Relaxed structures: Pm-3m SrZrO3(110) on Fd-3m ZnGa2O4(110)

2 cells of SrZrO3(110) on 1 of ZnGa2O4(110), with [1-10] along [1-10]; the film is strained by +0.5% and +0.5% in the plane and −0.3% along its normal. The learned potential PET-MAD placed the film on the substrate, for up to three pairs of terminations. DFT then relaxed up to 6 Å on each side of the interface, with the rest of the substrate held and the rest of the film rigid, and the same atoms of each slab alone.

The interface (28 Ga, 98 O, 14 Sr, 14 Zn and 14 Zr atoms), relaxed in r2SCAN+rVV10:
168
Lattice="5.8848 0 0 0 8.3223 0 0 0 53.76" pbc="T T F"
O 2.953 4.869 6.535
O 2.944 1.288 6.915
Ga 2.947 3.179 6.958
Zn 2.944 6.181 7.929
O 1.428 7.407 8.239
O 4.459 7.407 8.24
Ga 1.605 0.915 8.317
Ga 4.281 0.913 8.32
O 1.551 2.928 8.285
O 4.336 2.924 8.29
Zn 0 3.943 8.542
O 0.002 0.962 9.424
Ga 0.002 7.223 9.497
O 2.943 1.165 9.689
Ga 2.942 3.124 9.77
O 2.942 5.07 9.8
O 0.001 5.299 9.812
Zn 0 2.032 11.135
O 1.31 7.183 11.136
O 4.574 7.184 11.138
O 1.576 3.222 11.171
O 4.307 3.221 11.171
Ga 1.485 5.237 11.153
Ga 4.399 5.237 11.152
Zn 2.942 8.228 11.211
O 2.942 5.106 12.481
O 0 5.296 12.481
Ga 2.942 3.121 12.616
Ga 0 7.282 12.616
O 0 0.945 12.75
O 2.942 1.135 12.75
Ga 1.471 1.04 14.087
Ga 4.414 1.04 14.087
O 1.605 3.026 14.087
O 4.279 3.026 14.087
Zn 0 4.161 14.087
Zn 2.942 6.242 14.087
O 1.337 7.377 14.087
O 4.548 7.377 14.087
O 0 0.945 15.424
O 2.942 1.135 15.424
Ga 2.942 3.121 15.558
Ga 0 7.282 15.558
O 2.942 5.106 15.692
O 0 5.296 15.692
Zn 2.942 0 17.029
Zn 0 2.081 17.029
O 1.605 3.216 17.029
O 4.279 3.216 17.029
Ga 1.471 5.202 17.029
Ga 4.414 5.202 17.029
O 1.337 7.187 17.029
O 4.548 7.187 17.029
O 2.942 5.106 18.366
O 0 5.296 18.366
Ga 2.942 3.121 18.5
Ga 0 7.282 18.5
O 0 0.945 18.635
O 2.942 1.135 18.635
Ga 1.471 1.04 19.972
Ga 4.414 1.04 19.972
O 1.605 3.026 19.972
O 4.279 3.026 19.972
Zn 0 4.161 19.972
Zn 2.942 6.242 19.972
O 1.337 7.377 19.972
O 4.548 7.377 19.972
O 0 0.945 21.309
O 2.942 1.135 21.309
Ga 2.942 3.121 21.443
Ga 0 7.282 21.443
O 2.942 5.106 21.577
O 0 5.296 21.577
Zn 5.884 2.063 22.923
O 1.597 3.212 22.903
O 4.295 3.216 22.873
Ga 1.464 5.21 22.909
Ga 4.418 5.21 22.902
O 1.321 7.186 22.924
O 4.553 7.184 22.909
Zn 2.939 8.304 22.913
O 2.937 5.061 24.222
Ga 2.963 3.076 24.287
O 0 5.282 24.264
O 2.935 1.167 24.501
Ga 5.866 7.27 24.462
O 5.876 1.007 24.581
Zn 2.954 6.371 25.674
Ga 1.473 1.03 25.81
O 4.282 3.03 25.766
O 1.348 7.445 25.801
O 4.519 7.413 25.785
Ga 4.42 0.973 25.911
O 1.55 3.02 25.939
Zn 5.863 4.283 25.932
Ga 3.013 3.468 27.02
O 2.814 0.987 27.183
O 2.704 5.285 27.316
O 5.574 1.137 27.515
O 5.581 4.912 27.737
Sr 0.898 7.126 28.193
O 3.397 3.117 28.803
Zr 3.932 0.943 28.938
Zr 3.987 5.323 28.99
Sr 0.745 3.051 29.063
O 4.416 7.287 29.238
O 2.252 0.723 30.121
O 2.285 5.518 30.199
O 5.184 1.492 30.445
O 5.179 4.712 30.514
Zr 0.924 0.991 31.721
O 1.261 3.091 31.73
Zr 0.933 5.197 31.724
Sr 3.834 3.105 31.921
Sr 3.898 7.245 31.882
O 0.688 7.265 31.903
O 2.39 1.019 33.207
O 5.333 1.019 33.207
O 2.39 5.18 33.207
O 5.333 5.18 33.207
Zr 3.861 1.019 34.667
Sr 0.919 3.099 34.667
O 3.861 3.099 34.667
Zr 3.861 5.18 34.667
Sr 0.919 7.26 34.667
O 3.861 7.26 34.667
O 2.39 1.019 36.127
O 5.333 1.019 36.127
O 2.39 5.18 36.127
O 5.333 5.18 36.127
Zr 0.919 1.019 37.587
O 0.919 3.099 37.587
Sr 3.861 3.099 37.587
Zr 0.919 5.18 37.587
O 0.919 7.26 37.587
Sr 3.861 7.26 37.587
O 2.39 1.019 39.046
O 5.333 1.019 39.046
O 2.39 5.18 39.046
O 5.333 5.18 39.046
Zr 3.861 1.019 40.506
Sr 0.919 3.099 40.506
O 3.861 3.099 40.506
Zr 3.861 5.18 40.506
Sr 0.919 7.26 40.506
O 3.861 7.26 40.506
O 2.39 1.019 41.966
O 5.333 1.019 41.966
O 2.39 5.18 41.966
O 5.333 5.18 41.966
Sr 4.021 3.101 43.273
Sr 4.021 7.262 43.273
O 0.824 3.101 43.43
O 0.824 7.262 43.43
Zr 0.951 1.021 43.476
Zr 0.951 5.182 43.476
O 4.943 1.019 44.543
O 4.943 5.18 44.543
O 2.076 1.021 45.158
O 2.076 5.182 45.158
Zr 4.069 1.021 46.297
Zr 4.069 5.182 46.297
Sr 1.04 3.104 46.362
Sr 1.04 7.265 46.362
O 3.618 3.102 46.48
O 3.618 7.263 46.48
O 5.758 1.018 47.215
O 5.758 5.179 47.215

The strained slab of Pm-3m SrZrO3(110) alone (42 O, 14 Sr and 14 Zr atoms), relaxed in r2SCAN+rVV10:
70
Lattice="5.8848 0 0 0 8.3223 0 0 0 33.6" pbc="T T F"
O 5.725 1.018 7.177
O 5.725 5.179 7.177
O 3.59 3.098 7.919
O 3.591 7.26 7.917
Sr 1.016 3.098 8.027
Sr 1.016 7.259 8.028
Zr 4.037 1.018 8.093
Zr 4.038 5.179 8.093
O 2.059 1.018 9.236
O 2.059 5.178 9.236
O 4.92 1.018 9.845
O 4.92 5.179 9.845
Zr 0.921 1.017 10.917
O 0.811 3.098 10.948
Zr 0.921 5.178 10.917
O 0.811 7.259 10.948
Sr 3.976 3.098 11.101
Sr 3.976 7.259 11.101
O 2.362 1.017 12.421
O 5.304 1.017 12.421
O 2.362 5.178 12.421
O 5.304 5.178 12.421
Zr 3.833 1.017 13.881
Sr 0.891 3.097 13.881
O 3.833 3.097 13.881
Zr 3.833 5.178 13.881
Sr 0.891 7.259 13.881
O 3.833 7.259 13.881
O 2.362 1.017 15.341
O 5.304 1.017 15.341
O 2.362 5.178 15.341
O 5.304 5.178 15.341
Zr 0.891 1.017 16.8
O 0.891 3.097 16.8
Sr 3.833 3.097 16.8
Zr 0.891 5.178 16.8
O 0.891 7.259 16.8
Sr 3.833 7.259 16.8
O 2.362 1.017 18.26
O 5.304 1.017 18.26
O 2.362 5.178 18.26
O 5.304 5.178 18.26
Zr 3.833 1.017 19.72
Sr 0.891 3.097 19.72
O 3.833 3.097 19.72
Zr 3.833 5.178 19.72
Sr 0.891 7.259 19.72
O 3.833 7.259 19.72
O 2.362 1.017 21.18
O 5.304 1.017 21.18
O 2.362 5.178 21.18
O 5.304 5.178 21.18
Sr 3.993 3.099 22.487
Sr 3.993 7.261 22.487
O 0.796 3.099 22.644
O 0.796 7.261 22.644
Zr 0.922 1.019 22.69
Zr 0.922 5.18 22.69
O 4.915 1.017 23.757
O 4.915 5.178 23.757
O 2.048 1.019 24.372
O 2.048 5.18 24.372
Zr 4.04 1.019 25.511
Zr 4.04 5.18 25.511
Sr 1.012 3.102 25.576
Sr 1.012 7.263 25.576
O 3.59 3.1 25.694
O 3.59 7.261 25.694
O 5.729 1.016 26.428
O 5.729 5.178 26.428
